Trigonal BaPtSO6 from first principles

This crystal was built from BaPtTeO6 (P312; itself a constructed crystal) by replacing Te by S.

Structure relaxed by r2SCAN in our DFT code. Also run on that structure: G0W0@HSE06 (VASP). Relaxed separately: PBEsol (our DFT code).

Computing times, on virtual CPUs of a shared AMD EPYC server
Method | k-points | One run
r2SCAN (our DFT code) | 6×6×5 | 42 s on 1 CPU
PBEsol (our DFT code) | 6×6×5 | 24 s on 1 CPU
r2SCAN+D3(BJ) (our DFT code) | 6×6×5 | 52 s on 1 CPU
MS1 (VASP) | 6×6×5 | not given
DD-r2SCANH (VASP) | 3×3×3 | not given
HSE06 (VASP) | 3×3×3 | not given
G0W0@HSE06 (VASP) | 3×3×3 | not given
evGW@r2SCAN (VASP) | 3×3×2 | not given
RPA@r2SCAN (VASP) | n/a | not given
G0W0+BSE (VASP) | 6×6×5 | not given
One run is the wall time to compute the 9-atom cell from scratch, at fixed geometry with those k-points, plus any analysis of its bands, orbitals and charges, which differs between methods. One run of DD-r2SCANH (VASP) leaves out the run for its permittivity. The time of a method with +BSE in its name includes its semilocal bands and screening, but not the run whose gap it borrows. The RPA's time for a cell covers about twenty starts of its program, on the primitive cell and several k-meshes, which count as one run.

The G0W0@HSE06 gap is rough, as its basis and k-mesh aren't fully converged. Spin-orbit coupling is left out of the properties listed below, though the crystal holds Pt. The formation energy's elemental references include the S8 molecule.

data_BaPtSO6
_symmetry_space_group_name_H-M 'P312'
_symmetry_Int_Tables_number 149
_cell_length_a 4.953
_cell_length_b 4.953
_cell_length_c 5.721
_cell_angle_alpha 90
_cell_angle_beta 90
_cell_angle_gamma 120
loop_
_atom_site_label
_atom_site_fract_x
_atom_site_fract_y
_atom_site_fract_z
O1 0.6518 0.0494 0.3296
S1 0.6667 0.3333 0.5
Ba1 0 0 0
Pt1 0.3333 0.6667 0.5

Ba has 6 O at 2.65 Å; Pt has 6 O at 2.01 Å; S has 6 O at 1.68 Å.

At 0 K, r2SCAN finds no imaginary vibration at the zone centre. The RPA's numerical error is about 5 meV per atom in a crystal with a clear gap and 15 in one without, or at times three times that, so it doesn't resolve smaller differences. In RPA@r2SCAN (VASP), at the r2SCAN geometry, this crystal's formation energy from the elements is −1.388 eV/atom.

Property | r2SCAN | G0W0@HSE06 | PBEsol
Band gap (eV) | 2.55 | 4.82 | 2.19
Formation energy (eV/atom) | −1.426 | n/a | −1.420
Volume per atom (Å³) | 13.51 | n/a | 13.34
Mean static permittivity | 10.3 | n/a | 10.8
Bulk modulus (GPa) | n/a | n/a | 121
Harmonic-mean electron mass (m_e) | 2.188 | n/a | 1.988

In r2SCAN the gap is direct; the valence edge is mainly O p and Pt d; the conduction edge is mainly Pt d and O p. evGW@r2SCAN tends to overestimate gaps. The self-consistent evGW@r2SCAN in the program VASP gives a band gap of 4.95 eV. Excitons were added by the Bethe-Salpeter equation (G0W0+BSE, in VASP), on r2SCAN bands moved rigidly to the gap of G0W0@HSE06. In tests, such excitons' binding energies lay 10 to 90% above those of published calculations. The ions are held still. In a polar crystal their screening weakens the real binding, at times severalfold if it is well under 1 eV. The equation's k-mesh and limited bands can put its refractive index 5% off, or 10% near the absorption edge. Too narrow a borrowed gap puts the excitons too low by as much, and an index too high. In G0W0+BSE, the lowest direct exciton's binding energy is 1.53 eV, the lowest bright exciton's energy is 3.91 eV and the mean refractive index at 589 nm is 2.08. The binding energy counts from the smallest direct gap, and that exciton is dark or weak.